Crystal record: Cr4AgZnTe2Se6 (R3m)

Cr4AgZnTe2Se6 was built from Cr4AgZnS8 (F-43m; itself a constructed crystal) by replacing S by Te, then replacing 75% of the Te by Se in an ordered pattern.

Method
We optimised the atoms and lattice with plane-wave r2SCAN in our DFT code, keeping the symmetry. We then ran the hybrid HSE06 (our DFT code) on the result.

Computing times, on virtual CPUs of a shared Intel Xeon server
Method | k-points | One run
r2SCAN (our DFT code) | 5×5×5 | 4.8 min on 8 CPUs
r2SCAN (VASP) | 5×5×5 | not given
r2SCAN+rVV10 (our DFT code) | 5×5×5 | 6.3 min on 2 CPUs
HISS (our DFT code) | 3×3×3 | 9 min on 4 CPUs
HSE06 (our DFT code) | 5×5×5 | 11 min on 16 CPUs
PBEsol+DMFT (w2dynamics) | 6×6×6 | not given
One run is the wall time to compute the 14-atom cell from scratch, at fixed geometry with those k-points, plus any analysis of its bands, orbitals and charges, which differs between methods. DMFT's k-points and times are for primitive cells, which can have fewer atoms, and one run covers its bands and all the iterations of its loop.

HSE06 tends to make a metal's bands too wide and its moments too large, so a GGA is often nearer to measurement. The density of states is a broadened average over interpolated bands, and can be 20% or more from the value at the Fermi level itself. Bulk Cr4AgZnTe2Se6 was computed with parallel spins. At its relaxed geometry under PBEsol, one antiparallel start ends about 80 meV per magnetic atom higher, and no other order was tried.

Properties
Property | Method and value
Formation energy (eV/atom) | r2SCAN gives −0.660
Spin moment per atom (μB) | r2SCAN gives 0.81, HSE06 gives 0.81
Volume per atom (Å³) | r2SCAN gives 22.57
Density of states within 0.4 eV of E_F (states/eV per atom) | r2SCAN gives 0.29, HSE06 gives 0.23

It has no band gap in r2SCAN. It has none in HSE06 either. PBEsol in our DFT code disagrees on the formation energy, giving −0.370 eV/atom. The machine-learned potential PET-OMat-S disagrees on the formation energy, giving −0.441 eV/atom. Dynamical mean-field theory (PBEsol+DMFT in w2dynamics; U = 4.5 eV and J = 0.7 eV on Cr d; a static U of 3 eV on Se p and 2 eV on Te p) describes the paramagnet at 600 K. Such results depend on U and J, and some true Mott insulators stay metals. The paramagnet is a bad metal, in which d electrons of Cr scatter too strongly to form quasiparticles, so it has no mass enhancement. It has unscreened d moments of up to 3.3 μB.

Stability
At 0 K, the machine-learned potential PET-OMat-S finds no imaginary vibration at the zone centre. Its r2SCAN energy of mixing from Cr4AgZnTe8 and Cr4AgZnSe8 in the F-43m structure is +16 meV/atom.

Structure
The crystal is trigonal (R3m). Its primitive cell in POSCAR format:
Cr4AgZnTe2Se6
1.0
-0.0013 5.4056 5.4056
5.4056 -0.0013 5.4056
5.4056 5.4056 -0.0013
Se Te Cr Zn Ag
6 2 4 1 1
Direct
0.6155 0.1625 0.6155
0.6155 0.6155 0.1625
0.1625 0.6155 0.6155
0.1403 0.5755 0.1403
0.1403 0.1403 0.5755
0.5755 0.1403 0.1403
0.6258 0.6258 0.6258
0.126 0.126 0.126
0.3741 0.8781 0.3741
0.3741 0.3741 0.8781
0.3738 0.3738 0.3738
0.8781 0.3741 0.3741
0.767 0.767 0.767
0.9815 0.9815 0.9815